Relaxed point defects in RbAlTe2 (C2/c)

Each is one defect in a periodic cell, named by the atoms that it adds and removes. Nearby atoms may have rearranged, and its site needn't be the most stable one. Unless it was free, the lattice is the bulk crystal's, which may come from another functional.

Te in place of one Rb atom (Al16Rb15Te33, charge +1), relaxed in r2SCAN+rVV10:
64
Lattice="0 -11.8649 0 -11.8651 0 0.0013 2.958 0 -16.7988" pbc="T T T"
Te 2.205 -9.624 -15.672
Te -3.726 -3.694 -15.664
Te -6.687 -6.681 -15.604
Te -0.773 -0.741 -15.613
Rb 2.206 -3.769 -14.976
Rb -3.707 -9.651 -14.942
Rb -0.714 -6.663 -14.903
Rb -6.662 -0.764 -14.887
Al 0.743 -11.1 -14.057
Al -8.194 -8.179 -14.032
Al -5.175 -5.176 -14.044
Al -2.256 -2.248 -14.028
Te -9.631 -0.852 -12.674
Te -6.584 -9.664 -12.635
Te -0.855 -9.618 -12.639
Te -3.695 -6.782 -12.634
Te 2.199 -6.582 -12.604
Te -6.781 -3.707 -12.63
Te -0.645 -3.72 -12.612
Te -3.726 -0.647 -12.604
Al -8.191 -11.124 -11.189
Al 0.775 -8.22 -11.155
Al -2.25 -5.181 -11.171
Al -5.211 -2.23 -11.158
Rb -6.699 -6.693 -10.367
Rb -0.703 -0.696 -10.374
Rb -3.741 -9.677 -10.276
Rb -9.6 -3.664 -10.27
Te -9.651 -9.708 -9.55
Te -0.75 -6.694 -9.617
Te -3.73 -3.723 -9.567
Te -6.718 -0.742 -9.601
Te -5.041 -7.988 -7.354
Te -2.215 -11.116 -7.273
Te -8.159 -5.179 -7.277
Te 0.585 -2.363 -7.346
Rb 0.802 -8.179 -6.706
Rb -5.242 -2.159 -6.709
Rb -2.215 -5.181 -6.556
Al -3.684 -9.54 -5.773
Al -6.586 -6.636 -5.764
Al -9.734 -3.725 -5.76
Al -0.768 -0.823 -5.752
Te -8.167 -11.134 -5.105
Te -11.087 -11.081 -4.284
Te -5.228 -11.147 -4.304
Te -8.186 -8.185 -4.299
Te -8.135 -2.184 -4.277
Te -2.117 -8.219 -4.175
Te -5.251 -5.074 -4.175
Te -2.34 -2.152 -4.169
Te -11.045 -5.284 -4.15
Al -3.719 -6.681 -2.786
Al -0.727 -3.677 -2.775
Al -6.653 -9.614 -2.667
Al -9.686 -0.771 -2.642
Rb -2.286 -11.092 -1.773
Rb -11.15 -8.114 -1.769
Rb -8.106 -5.28 -1.769
Rb -5.162 -2.24 -1.767
Te -2.225 -5.185 -1.222
Te -8.159 -11.124 -1.135
Te -5.177 -8.131 -1.139
Te -11.165 -2.224 -1.106

Te in place of one Rb atom (Al16Rb15Te33, charge -1), loosely relaxed in r2SCAN+rVV10:
64
Lattice="0 -11.8649 0 -11.8651 0 0.0013 2.958 0 -16.7988" pbc="T T T"
Te -5.687 -8.939 -16.67
Te 2.146 -9.713 -15.561
Te -3.838 -3.673 -15.623
Te -0.626 -0.909 -15.567
Te -6.967 -6.458 -15.436
Rb -6.581 -0.421 -14.983
Rb -0.888 -6.916 -14.911
Rb 2.159 -3.653 -14.946
Al -2.281 -2.272 -14.03
Al 0.698 -11.172 -13.939
Al -8.262 -8.246 -13.947
Al -5.207 -5.132 -13.923
Te -3.764 -6.842 -12.61
Te 2.087 -6.635 -12.573
Te -0.719 -3.825 -12.629
Te -3.747 -0.635 -12.643
Te -0.925 -9.712 -12.526
Te -6.589 -9.633 -12.535
Te -6.823 -3.645 -12.526
Te -9.614 -0.851 -12.503
Al -2.321 -5.248 -11.151
Al -8.17 -11.078 -11.085
Al 0.682 -8.258 -11.097
Al -5.157 -2.205 -11.134
Rb -6.745 -6.7 -10.305
Rb -0.8 -0.876 -10.292
Rb -3.756 -9.725 -10.23
Rb -9.761 -3.816 -10.187
Te -9.657 -9.652 -9.459
Te -0.825 -6.729 -9.545
Te -3.7 -3.708 -9.523
Te -6.601 -0.674 -9.527
Te -2.004 -11.053 -7.264
Te -5.055 -8.052 -7.345
Te -8.093 -5.169 -7.214
Te 0.9 -2.132 -7.206
Rb 0.84 -8.083 -6.594
Rb -5.218 -2.284 -6.595
Rb -8.19 -11.235 -6.479
Rb -2.137 -5.125 -6.521
Al -3.621 -9.598 -5.774
Al -6.581 -6.716 -5.683
Al -9.558 -3.68 -5.6
Al -0.606 -0.681 -5.596
Te -5.065 -11.231 -4.369
Te -8.178 -8.217 -4.275
Te -2.022 -8.139 -4.334
Te -5.142 -5.104 -4.223
Te -2.244 -2.173 -4.223
Te -11.057 -10.958 -4.066
Te -11.018 -5.254 -4.142
Te -7.969 -2.31 -4.072
Al -6.498 -9.639 -2.873
Al -3.611 -6.709 -2.848
Al -0.654 -3.635 -2.745
Al -9.585 -0.775 -2.719
Rb -2.283 -11.08 -1.85
Rb -11.439 -7.927 -1.75
Rb -5.026 -2.353 -1.752
Rb -7.93 -5.634 -1.72
Te -7.685 -11.411 -1.289
Te -4.992 -8.235 -1.262
Te -2.203 -5.155 -1.22
Te -11.119 -2.15 -1.093

Te in place of one Rb atom (Al16Rb15Te33, charge -3), relaxed in r2SCAN+rVV10:
64
Lattice="0 -11.8649 0 -11.8651 0 0.0013 2.958 0 -16.7988" pbc="T T T"
Te 2.199 -9.599 -15.614
Te -6.994 -6.381 -15.573
Te -3.705 -3.698 -15.613
Te -0.479 -1.035 -15.576
Te -3.76 -9.638 -15.291
Rb 2.198 -3.723 -14.989
Rb -0.936 -6.895 -14.943
Rb -6.39 -0.468 -14.943
Al 0.74 -11.132 -14.035
Al -8.192 -8.134 -13.984
Al -5.211 -5.18 -14.031
Al -2.214 -2.249 -13.985
Te -3.726 -6.818 -12.667
Te -0.899 -9.667 -12.649
Te -6.589 -9.614 -12.559
Te -6.751 -3.634 -12.588
Te -9.57 -0.817 -12.615
Te -3.681 -0.643 -12.55
Te 2.153 -6.63 -12.47
Te -0.693 -3.775 -12.493
Al -8.198 -11.037 -11.115
Al 0.686 -8.313 -11.107
Al -2.38 -5.23 -11.12
Al -5.104 -2.25 -11.102
Rb -3.713 -9.633 -10.357
Rb -6.59 -6.618 -10.352
Rb -9.601 -3.647 -10.259
Rb -0.692 -0.682 -10.342
Te -0.912 -6.83 -9.565
Te -6.654 -0.705 -9.574
Te -9.79 -9.801 -9.41
Te -3.823 -3.821 -9.405
Te -2.376 -11.257 -7.297
Te -5.304 -8.277 -7.333
Te -8.324 -5.356 -7.292
Te 0.567 -2.408 -7.289
Rb 0.827 -8.025 -6.604
Rb -5.113 -2.07 -6.592
Rb -8.056 -11.056 -6.485
Rb -2.09 -5.102 -6.492
Al -3.727 -9.63 -5.704
Al -6.667 -6.7 -5.72
Al -9.715 -3.782 -5.671
Al -0.808 -0.803 -5.695
Te 0.704 -11.023 -4.399
Te -2.068 -8.147 -4.366
Te -5.175 -5.022 -4.422
Te -8.07 -2.28 -4.363
Te -5.158 -11.181 -4.167
Te -8.234 -8.134 -4.202
Te -2.348 -2.178 -4.103
Te -11.075 -5.307 -4.046
Al -3.758 -6.693 -2.924
Al -9.621 -0.709 -2.919
Al -6.635 -9.582 -2.705
Al -0.709 -3.646 -2.679
Rb -2.29 -10.988 -1.821
Rb -7.971 -5.309 -1.811
Rb -10.884 -8.357 -1.71
Rb -5.359 -2.033 -1.733
Te -8.162 -11.124 -1.254
Te -2.292 -5.192 -1.263
Te -5.172 -8.079 -1.19
Te -11.082 -2.104 -1.185

Te in place of one Rb atom (Al16Rb15Te33, charge -2, atomic moments summing to 0.5 μB), relaxed in r2SCAN+rVV10:
64
Lattice="0 -11.8649 0 -11.8651 0 0.0013 2.958 0 -16.7988" pbc="T T T"
Te 2.199 -9.611 -15.616
Te -3.715 -3.702 -15.628
Te -0.602 -0.961 -15.555
Te -7.14 -6.304 -15.54
Te -4.112 -9.307 -15.317
Rb -0.972 -6.938 -14.98
Rb 2.087 -3.701 -14.959
Rb -6.366 -0.414 -14.916
Al -5.263 -5.173 -14.078
Al 0.737 -11.134 -14.036
Al -8.234 -8.132 -13.958
Al -2.247 -2.289 -13.954
Te -3.818 -6.856 -12.706
Te -0.919 -9.707 -12.64
Te -6.797 -3.627 -12.642
Te -9.589 -0.845 -12.643
Te -6.662 -9.598 -12.46
Te -0.722 -3.832 -12.484
Te -3.679 -0.698 -12.467
Te 2.098 -6.635 -12.441
Al -8.253 -11.094 -11.092
Al 0.643 -8.328 -11.102
Al -2.41 -5.307 -11.147
Al -5.178 -2.303 -11.103
Rb -3.725 -9.66 -10.323
Rb -6.655 -6.595 -10.334
Rb -0.654 -0.737 -10.319
Rb -9.57 -3.63 -10.248
Te -0.996 -6.903 -9.568
Te -6.735 -0.789 -9.56
Te -3.906 -3.93 -9.456
Te -9.86 -9.853 -9.42
Te -2.248 -11.202 -7.296
Te -5.229 -8.222 -7.333
Te -8.239 -5.259 -7.284
Te 0.695 -2.317 -7.229
Rb 0.851 -8.008 -6.62
Rb -5.066 -2.092 -6.625
Rb -8.093 -11.12 -6.497
Rb -2.04 -5.064 -6.522
Al -3.667 -9.612 -5.731
Al -6.627 -6.674 -5.738
Al -0.736 -0.753 -5.659
Al -9.645 -3.756 -5.626
Te -2 -8.119 -4.395
Te -5.126 -5.018 -4.409
Te -5.123 -11.199 -4.263
Te -11.105 -11.013 -4.277
Te -8.211 -8.13 -4.27
Te -8.021 -2.274 -4.257
Te -11.047 -5.289 -4.053
Te -2.279 -2.174 -4.118
Al -3.65 -6.654 -2.983
Al -6.586 -9.583 -2.835
Al -9.609 -0.752 -2.838
Al -0.663 -3.637 -2.67
Rb -2.292 -10.977 -1.82
Rb -7.95 -5.381 -1.765
Rb -5.235 -2.153 -1.776
Rb -10.854 -8.327 -1.682
Te -5.083 -8.068 -1.352
Te -8.065 -11.132 -1.321
Te -2.262 -5.18 -1.265
Te -11.056 -2.121 -1.112

Te in place of one Al atom (Al15Rb16Te33, charge +3), relaxed in r2SCAN+rVV10:
64
Lattice="0 -11.8649 0 -11.8651 0 0.0013 2.958 0 -16.7988" pbc="T T T"
Te -6.61 -6.703 -15.619
Te -3.785 -3.611 -15.609
Te -0.811 -0.608 -15.606
Te 2.205 -9.615 -15.533
Rb 2.258 -3.708 -14.977
Rb -3.657 -9.629 -14.948
Rb -0.622 -6.796 -14.845
Rb -6.755 -0.69 -14.802
Al 0.713 -11.084 -13.951
Al -8.126 -8.135 -13.999
Al -5.176 -5.169 -14.015
Al -2.256 -2.169 -14.039
Te -0.624 -3.694 -12.715
Te -6.521 -9.618 -12.604
Te -3.654 -6.77 -12.643
Te -9.604 -6.529 -12.597
Te -6.787 -3.705 -12.594
Te -9.651 -0.825 -12.561
Te -3.737 -0.59 -12.604
Te -0.856 -9.622 -12.483
Al -8.151 -11.065 -11.18
Al -2.203 -5.138 -11.233
Al -5.174 -2.23 -11.19
Al 0.804 -8.129 -11.149
Rb -6.589 -6.673 -10.282
Rb -9.662 -3.693 -10.269
Rb -0.82 -0.826 -10.338
Rb -3.773 -9.582 -10.133
Te -9.505 -9.514 -9.563
Te -0.682 -6.568 -9.63
Te -3.671 -3.691 -9.611
Te -6.653 -0.714 -9.627
Te -8.274 -5.293 -7.311
Te 0.691 -2.253 -7.285
Te -2.218 -11.159 -7.219
Te -5.733 -8.704 -6.88
Rb 0.626 -8.229 -6.763
Rb -5.128 -2.144 -6.763
Rb -8.445 -11.419 -6.741
Rb -2.207 -5.187 -6.68
Al -9.588 -3.657 -5.755
Al -0.631 -0.691 -5.665
Al -3.697 -9.763 -5.578
Al -6.842 -6.662 -5.619
Te -5.208 -5.053 -4.405
Te 0.742 -5.29 -4.307
Te -7.959 -2.261 -4.281
Te -11.057 -10.96 -4.168
Te -2.142 -8.188 -4.229
Te -2.261 -2.235 -4.245
Te -8.767 -7.628 -4.003
Te -4.669 -11.598 -3.895
Te -6.702 -9.658 -2.992
Al -3.744 -6.616 -2.959
Al -9.632 -0.849 -2.897
Al -0.688 -3.701 -2.652
Rb -8.28 -4.89 -1.691
Rb -1.811 -11.344 -1.614
Rb -11.466 -7.948 -1.588
Rb -4.979 -2.549 -1.629
Te -5.436 -7.872 -1.254
Te -7.981 -11.378 -1.214
Te -2.29 -5.218 -1.225
Te -11.019 -2.238 -1.133

Te in place of one Al atom (Al15Rb16Te33, charge +1), relaxed in r2SCAN+rVV10:
64
Lattice="0 -11.8649 0 -11.8651 0 0.0013 2.958 0 -16.7988" pbc="T T T"
Te 2.209 -9.637 -15.62
Te -6.657 -6.694 -15.594
Te -3.727 -3.699 -15.619
Te -0.785 -0.698 -15.596
Rb -3.708 -9.654 -15.037
Rb 2.217 -3.724 -14.974
Rb -0.676 -6.618 -14.798
Rb -6.739 -0.804 -14.792
Al 0.737 -11.096 -14.013
Al -8.169 -8.183 -14.021
Al -5.176 -5.184 -14.014
Al -2.259 -2.226 -14.022
Te -6.564 -9.667 -12.611
Te -0.86 -9.619 -12.586
Te -3.692 -6.795 -12.608
Te -9.627 -6.568 -12.589
Te -6.786 -3.725 -12.576
Te -0.642 -3.692 -12.602
Te 2.2 -0.847 -12.586
Te -3.737 -0.625 -12.602
Al -8.183 -11.105 -11.17
Al 0.766 -8.173 -11.16
Al -2.246 -5.171 -11.183
Al -5.176 -2.245 -11.161
Rb -6.665 -6.691 -10.296
Rb -0.761 -0.744 -10.297
Rb -3.724 -9.638 -10.213
Rb -9.659 -3.714 -10.21
Te -0.729 -6.646 -9.611
Te -3.699 -3.713 -9.558
Te -6.677 -0.733 -9.601
Te -9.618 -9.625 -9.546
Te 0.761 -2.202 -7.281
Te -2.237 -11.14 -7.242
Te -5.278 -8.239 -7.232
Te -8.171 -5.205 -7.242
Rb 0.634 -8.222 -6.69
Rb -5.269 -2.324 -6.69
Rb -2.181 -5.151 -6.574
Rb -8.193 -11.164 -6.548
Al -3.671 -9.597 -5.679
Al -6.63 -6.633 -5.676
Al -9.645 -3.678 -5.67
Al -0.713 -0.747 -5.669
Te -5.01 -11.371 -4.263
Te -8.4 -7.978 -4.262
Te -2.333 -2.221 -4.255
Te 0.723 -11.006 -4.2
Te -2.093 -8.158 -4.216
Te -11.113 -5.3 -4.248
Te -5.188 -5.054 -4.221
Te -8.044 -2.239 -4.196
Al -3.629 -6.592 -2.826
Al -0.732 -3.698 -2.791
Al -9.76 -0.855 -2.824
Te -6.668 -9.636 -2.683
Rb -2.103 -11.217 -1.813
Rb -8.243 -5.074 -1.813
Rb -11.214 -8.082 -1.74
Rb -5.112 -2.315 -1.742
Te -2.19 -5.159 -1.188
Te -11.167 -2.265 -1.152
Te -8.414 -11.356 -1.059
Te -4.971 -7.901 -1.036

Te in place of one Al atom (Al15Rb16Te33, charge +2, atomic moments summing to 0.6 μB), relaxed in r2SCAN+rVV10:
64
Lattice="0 -11.8649 0 -11.8651 0 0.0013 2.958 0 -16.7988" pbc="T T T"
Te -3.825 -3.592 -15.657
Te 2.217 -9.624 -15.582
Te -6.621 -6.712 -15.612
Te -0.836 -0.603 -15.599
Rb -3.684 -9.64 -15.027
Rb 2.234 -3.71 -14.972
Rb -0.549 -6.788 -14.84
Rb -6.815 -0.68 -14.813
Al -2.29 -2.179 -14.055
Al 0.725 -11.081 -13.976
Al -8.138 -8.153 -14.002
Al -5.181 -5.156 -14.034
Te -3.651 -6.766 -12.674
Te -0.641 -3.69 -12.718
Te -6.536 -9.633 -12.586
Te -9.597 -6.529 -12.584
Te -6.797 -3.7 -12.601
Te 2.192 -0.829 -12.55
Te -3.758 -0.584 -12.617
Te -0.843 -9.62 -12.5
Al -8.175 -11.07 -11.154
Al -2.217 -5.141 -11.233
Al -5.186 -2.223 -11.183
Al 0.813 -8.14 -11.136
Rb -6.59 -6.647 -10.285
Rb -0.828 -0.814 -10.313
Rb -3.706 -9.59 -10.194
Rb -9.645 -3.696 -10.227
Te -0.681 -6.566 -9.635
Te -3.689 -3.7 -9.603
Te -6.691 -0.739 -9.607
Te -9.544 -9.549 -9.519
Te 0.712 -2.232 -7.28
Te -2.22 -11.142 -7.173
Te -5.476 -8.515 -7.157
Te -8.421 -5.508 -7.247
Rb 0.537 -8.291 -6.69
Rb -5.07 -2.088 -6.734
Rb -8.219 -11.193 -6.557
Rb -2.125 -5.091 -6.633
Al -6.7 -6.724 -5.695
Al -9.676 -3.75 -5.729
Al -3.716 -9.666 -5.605
Al -0.648 -0.728 -5.625
Te -5.178 -5.029 -4.481
Te -7.997 -2.326 -4.352
Te 0.694 -5.322 -4.256
Te -2.304 -2.184 -4.217
Te -11.054 -11.015 -4.122
Te -2.196 -8.181 -4.136
Te -8.468 -7.966 -4.141
Te -4.888 -11.387 -3.963
Al -3.746 -6.517 -2.899
Al -9.632 -0.941 -2.881
Al -0.728 -3.706 -2.753
Te -6.693 -9.616 -2.628
Rb -8.284 -5.012 -1.846
Rb -1.882 -11.37 -1.699
Rb -11.388 -7.928 -1.677
Rb -5.043 -2.475 -1.734
Te -2.291 -5.13 -1.208
Te -11.045 -2.324 -1.171
Te -7.982 -11.738 -1.107
Te -5.404 -7.485 -1.101

Rb in place of one Te atom (Al16Rb17Te31, charge +1), relaxed in r2SCAN+rVV10:
64
Lattice="0 -11.8649 0 -11.8651 0 0.0013 2.958 0 -16.7988" pbc="T T T"
Te -3.62 -4.224 -15.682
Te -0.544 -1.051 -15.718
Rb -2.975 -10.247 -15.589
Te 2.15 -9.793 -15.545
Te -6.277 -7.521 -15.09
Rb 2.174 -3.698 -15.029
Rb -6.928 -0.648 -14.992
Rb -0.792 -6.734 -14.89
Al -2.197 -2.537 -14.274
Al 0.658 -11.258 -13.987
Al -5.151 -5.42 -13.88
Al -8.242 -8.718 -13.596
Te -3.69 -0.822 -13.065
Te -9.581 -6.621 -12.742
Te -6.77 -3.73 -12.672
Te -0.911 -9.621 -12.553
Te -0.563 -3.692 -12.632
Te 2.195 -0.818 -12.473
Rb -4.943 -9.675 -12.365
Te -3.586 -6.629 -12.187
Al -8.282 -10.642 -11.579
Al -5.183 -2.098 -11.356
Al 0.759 -8.021 -11.193
Al -2.141 -4.884 -10.968
Rb -0.91 -0.726 -10.308
Rb -6.796 -6.577 -10.172
Rb -9.612 -3.666 -10.225
Te -6.436 -0.147 -10.055
Te -9.59 -9.445 -9.605
Rb -2.815 -8.84 -9.475
Te -0.412 -6.274 -9.522
Te -3.654 -3.296 -9.541
Te 0.582 -2.278 -7.274
Te -5.507 -8.396 -7.231
Te -8.331 -5.216 -7.205
Te -2.527 -11.338 -7.135
Rb -5.366 -2.063 -6.659
Rb -8.24 -11.122 -6.583
Rb 0.729 -8.081 -6.566
Rb -2.225 -5.03 -6.522
Al -6.808 -6.724 -5.664
Al -3.92 -9.713 -5.566
Al -9.798 -3.695 -5.621
Al -0.843 -0.81 -5.624
Te -5.269 -5.065 -4.396
Te 0.622 -11.008 -4.278
Te -2.253 -8.186 -4.27
Te -8.438 -8.126 -4.196
Te -8.152 -2.226 -4.232
Te 0.641 -5.305 -4.145
Te -2.451 -2.221 -4.143
Te -5.309 -11.246 -3.98
Al -3.834 -6.642 -2.88
Al -9.768 -0.739 -2.83
Al -6.83 -9.546 -2.741
Al -0.839 -3.694 -2.739
Rb -2.173 -11.182 -1.899
Rb -8.276 -5.203 -1.924
Rb -5.269 -2.41 -1.809
Rb -11.218 -8.114 -1.642
Te -8.43 -11.004 -1.211
Te -5.462 -7.87 -1.236
Te -2.342 -5.223 -1.209
Te -11.187 -2.221 -1.181

Rb in place of one Te atom (Al16Rb17Te31, charge +3), relaxed in r2SCAN+rVV10:
64
Lattice="0 -11.8649 0 -11.8651 0 0.0013 2.958 0 -16.7988" pbc="T T T"
Te 2.157 -9.745 -15.774
Te -0.772 -0.741 -15.597
Rb -6.44 -6.355 -15.257
Rb -3.345 -9.974 -15.191
Te -3.76 -3.747 -15.195
Rb 1.845 -3.304 -15.226
Rb -0.793 -6.593 -15.049
Rb -6.627 -0.764 -15.045
Al 0.72 -11.136 -14.023
Al -2.177 -2.163 -13.888
Al -8.75 -8.748 -13.664
Te -6.536 -9.643 -12.808
Te 2.219 -6.522 -12.837
Al -4.6 -4.579 -12.779
Te -3.635 -6.992 -12.678
Te -7.014 -3.615 -12.673
Te -0.784 -9.569 -12.578
Te -9.601 -0.784 -12.565
Te -0.515 -3.659 -12.531
Te -3.674 -0.507 -12.522
Al -2.022 -5.364 -11.317
Al -5.386 -2.007 -11.308
Al -8.125 -11.036 -11.165
Al 0.829 -8.097 -11.173
Rb -6.782 -6.775 -10.257
Rb -0.626 -0.598 -10.198
Rb -3.659 -9.631 -10.078
Te -3.988 -3.976 -10.109
Rb -9.634 -3.679 -10.088
Te -9.478 -9.46 -9.587
Te -0.581 -6.596 -9.564
Te -6.647 -0.597 -9.554
Te -5.226 -8.189 -7.271
Te -8.03 -5.093 -7.252
Te 0.622 -2.282 -7.249
Te -2.329 -11.265 -7.146
Rb 0.568 -8.389 -6.593
Rb -5.102 -2.199 -6.625
Rb -8.193 -11.089 -6.483
Rb -2.202 -5.179 -6.529
Al -6.636 -6.669 -5.67
Al -9.647 -3.695 -5.709
Al -3.816 -9.679 -5.638
Al -0.794 -0.86 -5.564
Te -8.317 -8.124 -4.309
Te -11.089 -5.376 -4.339
Te -5.135 -5.06 -4.259
Te -8.032 -2.188 -4.32
Te -2.207 -8.231 -4.201
Te -5.255 -11.235 -4.125
Te 0.668 -11.137 -4.123
Te -2.334 -2.293 -4.026
Al -6.748 -9.561 -2.812
Al -3.745 -6.689 -2.785
Al -0.626 -3.818 -2.794
Al -9.624 -0.835 -2.772
Rb -8.075 -5.132 -2.164
Rb -11.191 -8.221 -2.019
Rb -2.352 -11.139 -1.942
Rb -5.324 -2.244 -1.751
Te -8.284 -11.013 -1.218
Te -5.428 -7.952 -1.185
Te -2.034 -5.403 -1.211
Te -10.836 -2.553 -1.163

Rb in place of one Te atom (Al16Rb17Te31, charge -1), relaxed in r2SCAN+rVV10:
64
Lattice="0 -11.8649 0 -11.8651 0 0.0013 2.958 0 -16.7988" pbc="T T T"
Te -7.093 -6.204 -15.724
Te -3.825 -3.634 -15.697
Te -0.673 -0.909 -15.654
Te 2.184 -9.687 -15.602
Rb -3.02 -9.99 -15.01
Rb -0.731 -6.602 -15.014
Rb 2.021 -3.414 -15.001
Rb -6.765 -0.605 -14.976
Al -8.213 -8.076 -14.22
Al -2.223 -2.239 -14.15
Al -5.373 -5.035 -14.146
Al 1.784 -11.55 -13.563
Te -6.33 -9.367 -12.973
Te -3.767 -6.673 -12.85
Te 2.017 -6.67 -12.71
Te -3.795 -0.714 -12.702
Te -6.975 -3.612 -12.566
Te -0.661 -3.663 -12.49
Te -0.359 -10.384 -12.225
Al -8.309 -10.519 -11.585
Al -2.367 -5.21 -11.234
Al -5.344 -2.131 -11.17
Al 0.821 -8.404 -11.104
Rb -9.693 -1.695 -10.878
Rb -6.577 -6.594 -10.454
Rb -3.715 -9.64 -10.435
Rb -1.52 -1.188 -9.99
Te -6.598 -0.316 -9.773
Te -1.176 -7.021 -9.708
Rb 1.598 -4.992 -9.648
Te -3.973 -3.846 -9.619
Te -9.182 -8.958 -9.345
Te 0.924 -2.041 -7.352
Te -5.122 -8.109 -7.258
Te -2.232 -11.028 -7.195
Te -7.793 -4.852 -7.239
Rb -5.196 -2 -6.712
Rb -8.091 -11.038 -6.576
Rb 0.468 -8.323 -6.645
Rb -2.396 -5.34 -6.583
Al -6.597 -6.615 -5.678
Al -9.52 -3.577 -5.706
Al -0.681 -0.705 -5.704
Al -3.73 -9.568 -5.574
Te 0.782 -5.252 -4.458
Te -2.28 -2.247 -4.364
Te -8.29 -8.074 -4.34
Te -11.113 -10.996 -4.213
Te -5.158 -5.023 -4.208
Te -7.985 -2.125 -4.195
Te -5.177 -11.154 -4.11
Te -2.135 -8.172 -4.067
Al -0.658 -3.697 -2.907
Al -6.714 -9.494 -2.799
Al -9.617 -0.696 -2.763
Al -3.742 -6.622 -2.729
Rb -8.201 -5.145 -1.925
Rb -2.118 -11.287 -1.771
Rb -5.1 -2.263 -1.783
Rb -11.077 -8.163 -1.741
Te -2.099 -5.182 -1.263
Te -8.233 -10.944 -1.204
Te -5.393 -7.923 -1.154
Te -11.056 -2.278 -1.246

Rb in place of one Te atom (Al16Rb17Te31, charge +2, atomic moments summing to 0.4 μB), relaxed in r2SCAN+rVV10:
64
Lattice="0 -11.8649 0 -11.8651 0 0.0013 2.958 0 -16.7988" pbc="T T T"
Te 2.216 -9.692 -15.797
Te -0.754 -0.722 -15.579
Rb -3.348 -9.97 -15.16
Te -3.78 -3.775 -15.23
Rb 1.85 -3.309 -15.194
Rb -6.61 -6.558 -15.029
Rb -0.753 -6.625 -15.021
Rb -6.669 -0.714 -15.021
Al 0.801 -11.052 -14.039
Al -2.189 -2.169 -13.928
Al -8.96 -8.952 -13.395
Te -6.487 -9.599 -12.82
Te 2.243 -6.478 -12.845
Al -4.581 -4.563 -12.8
Te -3.605 -6.966 -12.668
Te -6.986 -3.59 -12.676
Te -0.803 -9.557 -12.601
Te -9.587 -0.795 -12.588
Te -0.543 -3.648 -12.538
Te -3.671 -0.528 -12.534
Al -8.128 -10.96 -11.255
Al 0.893 -8.104 -11.255
Al -2.016 -5.349 -11.279
Al -5.374 -2.003 -11.279
Rb -6.786 -6.776 -10.285
Rb -0.57 -0.544 -10.234
Rb -3.698 -9.652 -10.124
Te -3.984 -3.97 -10.067
Rb -9.659 -3.721 -10.128
Te -9.465 -9.447 -9.58
Te -0.569 -6.637 -9.581
Te -6.676 -0.57 -9.583
Te -5.209 -8.174 -7.271
Te -8.031 -5.094 -7.256
Te 0.633 -2.272 -7.26
Te -2.317 -11.256 -7.165
Rb -5.113 -2.199 -6.674
Rb 0.576 -8.389 -6.617
Rb -2.212 -5.189 -6.571
Rb -8.194 -11.095 -6.507
Al -6.635 -6.665 -5.671
Al -9.646 -3.694 -5.714
Al -3.801 -9.676 -5.646
Al -0.792 -0.853 -5.578
Te -8.311 -8.135 -4.315
Te -11.095 -5.371 -4.344
Te -5.142 -5.05 -4.256
Te -8.027 -2.201 -4.312
Te -2.198 -8.229 -4.201
Te -5.246 -11.238 -4.146
Te 0.668 -11.13 -4.131
Te -2.34 -2.289 -4.052
Al -6.735 -9.57 -2.818
Al -3.746 -6.688 -2.79
Al -0.635 -3.807 -2.803
Al -9.627 -0.835 -2.779
Rb -8.088 -5.14 -2.107
Rb -11.185 -8.219 -1.999
Rb -2.341 -11.136 -1.9
Rb -5.326 -2.233 -1.721
Te -8.26 -11.036 -1.231
Te -5.406 -7.973 -1.188
Te -2.047 -5.387 -1.222
Te -10.859 -2.529 -1.17

Al in place of one Te atom (Al17Rb16Te31, charge +1), relaxed in r2SCAN+rVV10:
64
Lattice="0 -11.8649 0 -11.8651 0 0.0013 2.958 0 -16.7988" pbc="T T T"
Te -6.645 -6.501 -15.75
Te -3.785 -3.556 -15.633
Te -0.794 -0.639 -15.523
Rb 1.966 -3.435 -15.167
Te -9.049 -9.995 -15.094
Rb -3.623 -9.723 -15.061
Rb -1.092 -6.359 -15.081
Rb -6.579 -0.959 -14.96
Al -5.197 -5.113 -14.063
Al -8.115 -7.669 -13.983
Al -2.387 -2.087 -13.966
Al 0.816 -11.206 -13.857
Te 1.875 -6.25 -12.961
Te -3.822 -6.863 -12.665
Te -0.804 -9.631 -12.604
Te -6.838 -3.737 -12.598
Te -0.841 -3.665 -12.601
Al -7.385 -9.555 -12.519
Te -3.914 -0.529 -12.485
Te 1.998 -1.142 -12.383
Al 0.799 -8.018 -11.378
Al -8.033 -11.604 -11.238
Al -2.343 -5.253 -11.198
Al -5.232 -2.334 -11.102
Rb -6.522 -6.447 -10.19
Rb -0.985 -0.926 -10.199
Rb -3.497 -9.491 -10.108
Te -9.087 -9.271 -10.122
Rb -9.808 -3.928 -10.115
Te -0.725 -6.681 -9.667
Te -3.765 -3.828 -9.519
Te -6.818 -1.083 -9.414
Te -2.233 -11.194 -7.179
Te -5.286 -8.282 -7.246
Te -8.196 -5.288 -7.191
Te 0.728 -2.246 -7.241
Rb 0.873 -8.178 -6.711
Rb -8.08 -11.049 -6.532
Rb -2.101 -5.129 -6.501
Rb -5.029 -2.188 -6.526
Al -3.723 -9.656 -5.631
Al -6.66 -6.739 -5.614
Al -9.637 -3.709 -5.644
Al -0.695 -0.778 -5.591
Te -2.062 -8.179 -4.287
Te -5.15 -5.113 -4.252
Te -7.996 -2.221 -4.277
Te -11.096 -11.003 -4.202
Te -11.063 -5.339 -4.196
Te -5.128 -11.255 -4.135
Te -8.251 -8.154 -4.114
Te -2.276 -2.211 -4.099
Al -3.667 -6.722 -2.839
Al -0.653 -3.737 -2.759
Al -9.596 -0.762 -2.819
Al -6.626 -9.648 -2.742
Rb -8.106 -5.115 -1.949
Rb -2.164 -11.067 -1.778
Rb -5.161 -2.226 -1.795
Rb -11.155 -8.207 -1.712
Te -8.127 -11.16 -1.186
Te -5.091 -8.191 -1.184
Te -2.147 -5.288 -1.227
Te -11.013 -2.261 -1.195
